Relaxed surfaces of NF2Eu2 (P-3m1)

Miller indices refer to the conventional cell with roughly a = 3.8 Å, c = 6.2 Å. A slab's termination, or an adsorbate's site, needn't be the most stable one. Unless it was free, the lattice is the bulk crystal's, which may come from another functional.

A (0001) slab (4 Eu, 4 F and 2 N atoms, net moment 26 μB), relaxed in r2SCAN:
10
Lattice="3.7663 0 0 -1.8831 3.2617 0 0 0 26.7574" pbc="T T F"
F 1.883 1.087 7.725
Eu 0 2.174 8.774
N 0 0 10.177
Eu 1.883 1.087 11.554
F 0 2.174 12.611
F 1.883 1.087 14.147
Eu 0 2.174 15.203
N 0 0 16.58
Eu 1.883 1.087 17.983
F 0 2.174 19.033

A (10-11) slab (8 Eu, 8 F and 4 N atoms, net moment 52 μB), relaxed in r2SCAN:
20
Lattice="3.7663 0 0 1.8831 7.2008 0 0 0 25.8515" pbc="T T F"
F 1.883 1.577 7.595
Eu 3.766 0.237 8.29
N 3.766 5.724 8.789
Eu 1.883 4.021 8.899
F 3.766 2.551 9.348
F 3.766 0.246 10.638
Eu 3.766 5.983 11.145
N 1.883 4.226 11.447
Eu 3.766 2.538 11.791
F 1.883 1.102 12.284
F 3.766 5.912 13.567
Eu 1.883 4.476 14.061
N 3.766 2.788 14.404
Eu 1.883 1.031 14.707
F 1.883 6.769 15.213
F 1.883 4.464 16.503
Eu 3.766 2.993 16.953
N 1.883 1.291 17.063
Eu 1.883 6.778 17.561
F 3.766 5.437 18.257

A (11-21) slab (12 Eu, 12 F and 6 N atoms, net moment 78 μB), relaxed in r2SCAN:
30
Lattice="6.5234 0 0 3.2617 6.6902 0 0 0 25.8679" pbc="T T F"
F 6.637 6.07 7.089
Eu 5.347 4.524 8.187
F 6.845 2.7 8.48
Eu 4.74 0.242 8.714
N 3.312 5.516 8.931
F 4.121 2.575 9.234
Eu 2.085 3.757 9.767
N 6.525 5.257 10.187
Eu 4.328 6.416 10.789
F 5.452 0.838 10.909
F 1.185 2.17 11.302
Eu 5.437 3.243 11.578
N 3.287 4.607 12.151
Eu 7.615 5.908 12.394
F 2.212 0.209 12.835
F 4.311 1.71 13.033
Eu 2.17 2.702 13.474
N 6.498 4.003 13.717
Eu 4.348 5.367 14.29
F 8.6 6.44 14.566
F 1.071 1.082 14.959
Eu 5.457 2.194 15.079
N 3.26 3.353 15.681
Eu 7.701 4.853 16.101
F 5.664 6.035 16.634
N 6.473 3.094 16.937
Eu 1.784 1.678 17.154
F 2.94 5.909 17.388
Eu 4.438 4.086 17.681
F 3.148 2.54 18.779

A (10-12) slab (10 Eu, 10 F and 5 N atoms, net moment 65 μB), relaxed in r2SCAN:
25
Lattice="3.7663 0 0 0 9.1524 0 0 0 25.0621" pbc="T T F"
F 0 1.417 7.607
Eu 1.883 2.87 7.839
F 0 7.692 8.07
N 0 4.502 8.232
Eu 1.883 6.237 8.296
Eu 0 0.431 9.842
F 1.883 8.075 10.014
N 1.883 2.184 10.175
Eu 0 3.954 10.532
F 1.883 5.487 10.524
F 0 5.791 12.313
Eu 1.883 7.317 12.35
N 0 9.006 12.531
Eu 1.883 1.542 12.712
F 0 3.068 12.749
F 1.883 3.372 14.538
Eu 0 4.905 14.53
N 1.883 6.676 14.887
F 1.883 0.784 15.048
Eu 0 8.429 15.22
Eu 1.883 2.622 16.766
N 0 4.357 16.83
F 0 1.167 16.992
Eu 1.883 5.99 17.223
F 0 7.443 17.455

A (10-13) slab (12 Eu, 12 F and 6 N atoms, net moment 78 μB), relaxed in r2SCAN:
30
Lattice="3.7663 0 0 1.8831 11.703 0 0 0 26.0987" pbc="T T F"
F 3.766 0.412 7.692
Eu 1.883 1.867 8.168
N 3.766 3.394 8.831
Eu 1.883 5.123 9.214
F 3.766 6.558 9.305
F 3.766 9.455 9.468
Eu 1.883 10.866 9.784
N 1.883 0.83 10.372
Eu 3.766 2.484 11.012
F 1.883 3.999 11.267
F 1.883 6.628 11.283
Eu 3.766 8.121 11.487
N 1.883 9.78 12.112
Eu 3.766 11.385 12.706
F 3.766 1.173 13.017
F 3.766 3.938 13.082
Eu 1.883 5.428 13.393
N 3.766 7.034 13.987
Eu 1.883 8.692 14.611
F 1.883 1.111 14.831
F 3.766 10.185 14.816
Eu 3.766 2.626 15.086
N 1.883 4.28 15.727
Eu 3.766 5.947 16.314
F 1.883 7.358 16.631
F 1.883 10.255 16.794
Eu 3.766 11.69 16.885
N 3.766 1.717 17.267
Eu 1.883 3.243 17.93
F 3.766 4.699 18.407
